Relaxed structures: SnSe2 on MoO3

In the stack, the two sheets are strained by up to about 3% to share a cell.

The stack (Mo20O60Se24Sn12), relaxed in r2SCAN+rVV10:
116
Lattice="7.4884 0 0 3.7442 19.5974 0 0 0 26.4448" pbc="T T F"
O 0.935 3.796 7.05
O 4.679 3.796 7.05
O 4.679 7.716 7.046
O 8.423 7.716 7.046
O 4.679 11.636 7.049
O 8.423 11.636 7.049
O 4.681 15.556 7.05
O 8.425 15.556 7.05
O 4.68 19.471 7.049
O 8.425 19.471 7.049
Mo 0.935 3.63 8.712
Mo 4.679 3.63 8.712
Mo 4.68 7.551 8.708
Mo 8.424 7.551 8.708
Mo 4.68 11.472 8.711
Mo 8.424 11.472 8.711
Mo 4.68 15.391 8.712
Mo 8.424 15.39 8.712
Mo 4.68 19.308 8.712
Mo 8.425 19.308 8.712
O 0.935 1.888 8.923
O 4.679 1.888 8.923
O 4.679 5.809 8.923
O 8.423 5.81 8.923
O 4.68 9.73 8.922
O 8.424 9.73 8.922
O 4.681 13.648 8.924
O 8.425 13.648 8.924
O 4.681 17.566 8.925
O 8.425 17.566 8.925
O 2.807 3.906 9.225
O 6.551 3.906 9.225
O 2.809 7.826 9.22
O 6.553 7.826 9.22
O 2.808 11.747 9.224
O 6.552 11.747 9.224
O 6.553 15.665 9.224
O 10.297 15.665 9.224
O 6.552 19.583 9.224
O 10.297 19.583 9.224
O 0.937 0.016 11.061
O 4.681 0.016 11.061
O 0.933 3.935 11.062
O 4.678 3.935 11.062
O 4.684 7.857 11.053
O 8.428 7.857 11.053
O 4.679 11.777 11.065
O 8.423 11.777 11.065
O 4.681 15.694 11.067
O 8.426 15.694 11.067
O 2.807 2.029 11.368
O 6.551 2.029 11.368
O 2.808 5.949 11.365
O 6.552 5.949 11.365
O 2.808 9.873 11.358
O 6.552 9.873 11.358
O 2.81 13.791 11.367
O 6.554 13.791 11.367
O 6.553 17.708 11.359
O 10.297 17.708 11.359
Mo 2.81 0.285 11.569
Mo 6.554 0.285 11.569
Mo 2.805 4.205 11.571
Mo 6.549 4.205 11.571
Mo 2.813 8.129 11.557
Mo 6.557 8.129 11.557
Mo 2.807 12.047 11.573
Mo 6.551 12.047 11.573
Mo 6.554 15.966 11.575
Mo 10.298 15.966 11.575
O 2.82 0.106 13.234
O 6.564 0.106 13.234
O 2.789 4.034 13.237
O 6.533 4.034 13.237
O 2.839 7.959 13.221
O 6.583 7.959 13.221
O 2.793 11.883 13.24
O 6.538 11.883 13.24
O 6.557 15.811 13.242
O 10.302 15.811 13.242
Se 4.06 17.597 16.249
Se 7.804 17.597 16.249
Se 2.174 1.277 16.262
Se 5.919 1.277 16.262
Se 4.064 4.538 16.268
Se 7.808 4.538 16.268
Se 2.168 7.787 16.285
Se 5.912 7.787 16.285
Se 4.065 11.051 16.262
Se 7.809 11.051 16.262
Se 5.918 14.319 16.256
Se 9.662 14.319 16.256
Sn 5.928 16.5 17.849
Sn 9.672 16.5 17.849
Sn 0.309 0.174 17.855
Sn 4.054 0.174 17.855
Sn 2.181 3.44 17.864
Sn 5.925 3.44 17.864
Sn 4.055 6.7 17.88
Sn 7.799 6.7 17.88
Sn 2.182 9.966 17.866
Sn 5.926 9.966 17.866
Sn 4.052 13.232 17.859
Sn 7.796 13.232 17.859
Se 4.049 2.343 19.466
Se 7.794 2.343 19.466
Se 2.187 5.604 19.479
Se 5.931 5.604 19.479
Se 4.049 8.88 19.475
Se 7.793 8.88 19.475
Se 5.929 12.144 19.463
Se 9.673 12.144 19.463
Se 4.052 15.41 19.454
Se 7.796 15.41 19.454
Se 5.927 18.674 19.454
Se 9.672 18.674 19.454
